Relaxed structures from a DFT study of Al(iPr-amd)Cl2 adsorbed on Al/Ni-terminated NiAl(110)

They can include metastable forms and reference structures, such as a clean host or a free molecule. Learned potentials proposed many of the starting structures, and made any amorphous part.

A slab (Al57C8Cl2H17N2Ni56), relaxed in rev-vdW-DF2 with the first 56 atoms held:
142
Lattice="14.112 0 0 -4.704 11.6418 0 0 0 25" pbc="T T F"
Ni 0 0 6
Ni 7.056 0 6
Al 4.704 0.832 6
Al 11.76 0.832 6
Ni 2.352 1.663 6
Ni 9.408 1.663 6
Al 0 2.495 6
Al 7.056 2.495 6
Ni 4.704 3.326 6
Ni 11.76 3.326 6
Al 2.352 4.158 6
Al 9.408 4.158 6
Ni 0 4.989 6
Ni 7.056 4.989 6
Al -2.352 5.821 6
Al 4.704 5.821 6
Ni 2.352 6.652 6
Ni 9.408 6.652 6
Al 0 7.484 6
Al 7.056 7.484 6
Ni -2.352 8.316 6
Ni 4.704 8.316 6
Al 2.352 9.147 6
Al 9.408 9.147 6
Ni 0 9.979 6
Ni 7.056 9.979 6
Al -2.352 10.81 6
Al 4.704 10.81 6
Ni 3.528 0 8.037
Ni 10.584 0 8.037
Al 1.176 0.832 8.037
Al 8.232 0.832 8.037
Ni 5.88 1.663 8.037
Ni 12.936 1.663 8.037
Al 3.528 2.495 8.037
Al 10.584 2.495 8.037
Ni 1.176 3.326 8.037
Ni 8.232 3.326 8.037
Al -1.176 4.158 8.037
Al 5.88 4.158 8.037
Ni 3.528 4.989 8.037
Ni 10.584 4.989 8.037
Al 1.176 5.821 8.037
Al 8.232 5.821 8.037
Ni -1.176 6.652 8.037
Ni 5.88 6.652 8.037
Al 3.528 7.484 8.037
Al 10.584 7.484 8.037
Ni 1.176 8.316 8.037
Ni 8.232 8.316 8.037
Al -1.176 9.147 8.037
Al 5.88 9.147 8.037
Ni -3.528 9.979 8.037
Ni 3.528 9.979 8.037
Al 1.176 10.81 8.037
Al 8.232 10.81 8.037
Ni 0.007 0.007 10.035
Ni 2.356 1.663 10.043
Ni 4.706 3.322 10.045
Ni 0.003 4.991 10.035
Ni 7.052 4.984 10.024
Ni 2.35 6.651 10.038
Ni 9.413 6.658 10.029
Ni -2.355 8.314 10.045
Ni -0.008 9.976 10.041
Ni 7.064 0.008 10.066
Al 4.702 0.827 10.067
Al 11.771 0.843 10.056
Ni 9.429 1.662 10.082
Al 0.006 2.504 10.06
Al 7.063 2.494 10.069
Ni 11.743 3.313 10.08
Al 2.355 4.157 10.074
Al 9.41 4.154 10.057
Al -2.348 5.816 10.065
Al 4.698 5.819 10.064
Al -0.003 7.482 10.072
Al 7.055 7.486 10.068
Ni 4.708 8.325 10.07
Al 2.339 9.142 10.059
Al 9.406 9.154 10.062
Ni 7.03 9.989 10.071
Al -2.352 10.808 10.074
Al 4.696 10.817 10.056
Ni 3.527 -0.001 11.996
Ni 10.575 0.034 11.988
Ni 5.88 1.663 11.981
Ni 12.951 1.673 11.97
Ni 1.183 3.323 11.997
Ni 8.274 3.32 11.974
Ni 3.537 4.984 11.997
Ni 10.573 4.961 11.969
Ni -1.184 6.648 11.994
Ni 5.867 6.647 11.975
Ni 1.17 8.313 11.993
Ni 8.239 8.319 11.978
Ni -3.534 9.973 11.998
Ni 3.513 9.973 11.954
Al 1.18 0.829 12.181
Al 3.533 2.492 12.2
Al -1.161 4.159 12.166
Al 5.904 4.153 12.192
Al 1.175 5.817 12.197
Al 8.216 5.826 12.154
Al 3.51 7.474 12.183
Al 10.579 7.473 12.181
Al -1.18 9.144 12.2
Al 1.161 10.802 12.189
Al 8.232 10.818 12.151
Al 8.225 0.853 12.28
Al 5.891 9.143 12.286
Al 10.633 2.473 12.701
H 9.999 4.561 14.057
Al 5.55 11.457 14.267
N 10.785 2.788 14.697
Cl 5.679 9.278 14.849
Cl 8.248 0.451 14.989
H -0.008 1.201 14.975
C 10.274 4.143 15.054
H -1.852 5.068 15.162
H 8.03 10.699 15.178
H 8.224 3.464 15.278
N 11.511 0.691 15.375
H 10.895 6.174 15.353
C 11.388 2.012 15.604
C 11.264 5.17 15.619
C 8.961 4.066 15.83
C -0.115 0.599 15.891
H -4.014 11.491 15.893
C 7.94 11.523 15.913
H 8.55 5.079 15.963
H 12.739 3.268 16.745
H 11.366 5.137 16.71
H 0.042 1.254 16.757
H 9.087 3.616 16.826
C 11.897 2.583 16.906
H 6.668 10.358 17.254
C 7.649 10.851 17.26
H 11.094 3.147 17.396
H 8.413 10.083 17.454
H 12.204 1.789 17.587
H 7.673 11.561 18.099

A slab (Al57C8Cl2H17N2Ni56), relaxed in rev-vdW-DF2 with the first 56 atoms held:
142
Lattice="14.112 0 0 -4.704 11.6418 0 0 0 25" pbc="T T F"
Ni 0 0 6
Ni 7.056 0 6
Al 4.704 0.832 6
Al 11.76 0.832 6
Ni 2.352 1.663 6
Ni 9.408 1.663 6
Al 0 2.495 6
Al 7.056 2.495 6
Ni 4.704 3.326 6
Ni 11.76 3.326 6
Al 2.352 4.158 6
Al 9.408 4.158 6
Ni 0 4.989 6
Ni 7.056 4.989 6
Al -2.352 5.821 6
Al 4.704 5.821 6
Ni 2.352 6.652 6
Ni 9.408 6.652 6
Al 0 7.484 6
Al 7.056 7.484 6
Ni -2.352 8.316 6
Ni 4.704 8.316 6
Al 2.352 9.147 6
Al 9.408 9.147 6
Ni 0 9.979 6
Ni 7.056 9.979 6
Al -2.352 10.81 6
Al 4.704 10.81 6
Ni 3.528 0 8.037
Ni 10.584 0 8.037
Al 1.176 0.832 8.037
Al 8.232 0.832 8.037
Ni 5.88 1.663 8.037
Ni 12.936 1.663 8.037
Al 3.528 2.495 8.037
Al 10.584 2.495 8.037
Ni 1.176 3.326 8.037
Ni 8.232 3.326 8.037
Al -1.176 4.158 8.037
Al 5.88 4.158 8.037
Ni 3.528 4.989 8.037
Ni 10.584 4.989 8.037
Al 1.176 5.821 8.037
Al 8.232 5.821 8.037
Ni -1.176 6.652 8.037
Ni 5.88 6.652 8.037
Al 3.528 7.484 8.037
Al 10.584 7.484 8.037
Ni 1.176 8.316 8.037
Ni 8.232 8.316 8.037
Al -1.176 9.147 8.037
Al 5.88 9.147 8.037
Ni -3.528 9.979 8.037
Ni 3.528 9.979 8.037
Al 1.176 10.81 8.037
Al 8.232 10.81 8.037
Al 4.689 0.822 10.047
Ni 11.763 3.328 10.037
Ni -0.002 4.991 10.029
Ni 7.063 4.992 10.032
Ni 2.356 6.656 10.036
Ni 9.412 6.657 10.044
Ni -2.352 8.321 10.045
Ni 4.7 8.309 10.037
Ni -0.012 9.983 10.049
Ni 7.059 9.977 10.036
Ni 9.406 11.639 10.035
Ni 7.058 0.018 10.071
Al 11.76 0.835 10.061
Ni 2.365 1.681 10.069
Ni 9.394 1.661 10.082
Al 0.001 2.492 10.061
Al 7.051 2.499 10.073
Ni 4.69 3.295 10.076
Al 2.359 4.16 10.071
Al 9.419 4.164 10.061
Al -2.349 5.825 10.074
Al 4.709 5.813 10.062
Al -0.003 7.485 10.07
Al 7.056 7.485 10.075
Al 2.345 9.147 10.059
Al 9.408 9.147 10.073
Al -2.355 10.816 10.076
Al 4.704 10.807 10.069
Ni 10.592 0.004 11.973
Ni 3.521 0.055 12
Ni 5.813 1.643 11.999
Ni 12.939 1.661 11.984
Ni 1.203 3.307 11.97
Ni 8.257 3.345 11.969
Ni 3.534 4.987 11.982
Ni 10.589 4.996 11.998
Ni 5.873 6.644 11.994
Ni -1.169 6.655 11.998
Ni 1.171 8.316 11.991
Ni 8.23 8.317 11.997
Ni -3.529 9.971 11.999
Ni 3.52 9.967 11.968
Al 1.169 0.812 12.15
Al 10.607 2.506 12.186
Al -1.164 4.157 12.179
Al 5.891 4.15 12.151
Al 1.181 5.816 12.171
Al 8.234 5.825 12.188
Al 3.524 7.479 12.2
Al 10.585 7.485 12.201
Al 5.877 9.148 12.19
Al -1.182 9.16 12.199
Al 1.17 10.795 12.166
Al 8.231 10.81 12.2
Al 8.225 0.829 12.303
Al 3.568 2.568 12.712
H 1.418 2.634 14.111
Al 5.931 1.408 14.321
N 3.362 2.883 14.698
Cl 8.149 0.927 14.755
H 6.049 5.663 14.89
C 1.927 2.805 15.09
H 7.542 3.617 15.071
H 1.661 4.978 15.131
N 5.596 3.023 15.271
H 2.02 0.66 15.438
H 0.182 4.027 15.367
Cl 0.273 11.434 15.42
C 4.306 3.288 15.554
C 1.254 4.079 15.618
C 6.744 3.805 15.813
C 6.537 5.323 15.818
C 1.635 1.565 15.931
H 7.52 5.816 15.872
H 0.547 1.458 16.065
H 3.558 4.999 16.649
H 1.329 4.201 16.706
H 5.946 5.68 16.671
C 3.949 3.99 16.84
H 2.098 1.619 16.928
H 7.378 2.189 17.143
C 7.273 3.282 17.155
H 8.266 3.716 17.346
H 3.173 3.423 17.366
H 4.813 4.061 17.5
H 6.625 3.554 18

A slab (Al57C8Cl2H17N2Ni56), relaxed in rev-vdW-DF2 with the first 56 atoms held:
142
Lattice="14.112 0 0 -4.704 11.6418 0 0 0 25" pbc="T T F"
Ni 0 0 6
Ni 7.056 0 6
Al 4.704 0.832 6
Al 11.76 0.832 6
Ni 2.352 1.663 6
Ni 9.408 1.663 6
Al 0 2.495 6
Al 7.056 2.495 6
Ni 4.704 3.326 6
Ni 11.76 3.326 6
Al 2.352 4.158 6
Al 9.408 4.158 6
Ni 0 4.989 6
Ni 7.056 4.989 6
Al -2.352 5.821 6
Al 4.704 5.821 6
Ni 2.352 6.652 6
Ni 9.408 6.652 6
Al 0 7.484 6
Al 7.056 7.484 6
Ni -2.352 8.316 6
Ni 4.704 8.316 6
Al 2.352 9.147 6
Al 9.408 9.147 6
Ni 0 9.979 6
Ni 7.056 9.979 6
Al -2.352 10.81 6
Al 4.704 10.81 6
Ni 3.528 0 8.037
Ni 10.584 0 8.037
Al 1.176 0.832 8.037
Al 8.232 0.832 8.037
Ni 5.88 1.663 8.037
Ni 12.936 1.663 8.037
Al 3.528 2.495 8.037
Al 10.584 2.495 8.037
Ni 1.176 3.326 8.037
Ni 8.232 3.326 8.037
Al -1.176 4.158 8.037
Al 5.88 4.158 8.037
Ni 3.528 4.989 8.037
Ni 10.584 4.989 8.037
Al 1.176 5.821 8.037
Al 8.232 5.821 8.037
Ni -1.176 6.652 8.037
Ni 5.88 6.652 8.037
Al 3.528 7.484 8.037
Al 10.584 7.484 8.037
Ni 1.176 8.316 8.037
Ni 8.232 8.316 8.037
Al -1.176 9.147 8.037
Al 5.88 9.147 8.037
Ni -3.528 9.979 8.037
Ni 3.528 9.979 8.037
Al 1.176 10.81 8.037
Al 8.232 10.81 8.037
Ni 9.419 1.668 10.036
Al 7.071 2.506 10.05
Ni 11.76 3.327 10.042
Ni -0.006 4.985 10.029
Ni 7.056 4.994 10.037
Ni 2.354 6.66 10.027
Ni 9.404 6.651 10.034
Ni 4.702 8.319 10.044
Ni 7.051 9.978 10.043
Ni 9.4 11.633 10.034
Al 4.713 0.827 10.067
Al 11.76 0.832 10.07
Ni 2.384 1.66 10.077
Al 0.003 2.489 10.06
Ni 4.696 3.318 10.075
Al 2.353 4.159 10.069
Al 9.411 4.161 10.072
Al 4.707 5.823 10.068
Al 11.755 5.825 10.066
Al -0.004 7.483 10.069
Al 7.053 7.485 10.073
Ni -2.336 8.332 10.082
Al 2.345 9.148 10.068
Al 9.398 9.137 10.057
Ni -0.026 9.973 10.08
Al -2.363 10.802 10.052
Al 4.708 10.815 10.066
Ni 2.35 11.639 10.062
Ni 5.918 1.694 11.945
Ni 10.59 0.001 11.995
Ni 12.942 1.663 11.989
Ni 1.176 3.321 11.974
Ni 8.236 3.329 11.991
Ni 3.534 4.986 11.979
Ni 10.59 4.989 11.996
Ni -1.177 6.663 11.985
Ni 5.873 6.661 11.997
Ni 1.147 8.322 11.982
Ni 8.224 8.317 11.999
Ni -3.551 9.964 11.965
Ni 3.53 9.98 11.978
Ni -1.185 11.617 11.987
Al 1.178 0.818 12.14
Al 8.261 0.843 12.178
Al 10.59 2.497 12.199
Al -1.17 4.156 12.179
Al 5.896 4.178 12.185
Al 1.186 5.819 12.168
Al 8.232 5.823 12.196
Al 3.509 7.486 12.192
Al 10.564 7.476 12.157
Al 5.875 9.151 12.199
Al 1.186 10.813 12.231
Al 8.228 10.806 12.182
Al 3.523 2.485 12.356
Al -1.208 9.152 12.551
Al -0.885 11.534 14.336
H -1.077 6.638 14.378
N -1.174 9.37 14.591
H 0.692 8.495 14.719
Cl 3.68 2.254 14.769
H -0.124 0.432 14.892
Cl 1.284 11.452 14.914
H 0.996 1.779 15.226
H 10.896 7.796 15.259
C -0.234 8.431 15.322
C -2.297 9.729 15.337
C -0.677 6.967 15.353
H 0.194 6.331 15.58
H 9.768 9.134 15.574
N -2.34 11.017 15.569
C 0.433 0.954 15.684
C -3.336 8.747 15.788
H -1.438 6.777 16.124
H -0.302 1.386 16.379
C -3.354 11.64 16.441
C 0.065 8.899 16.749
H 0.384 9.947 16.791
H -3.267 8.559 16.872
H -3.973 10.834 16.863
H 2.699 1.517 17.235
H 0.876 8.283 17.163
H -0.812 8.765 17.404
C 2.079 0.687 17.599
H -1.979 11.62 18.137
H 1.342 1.092 18.308
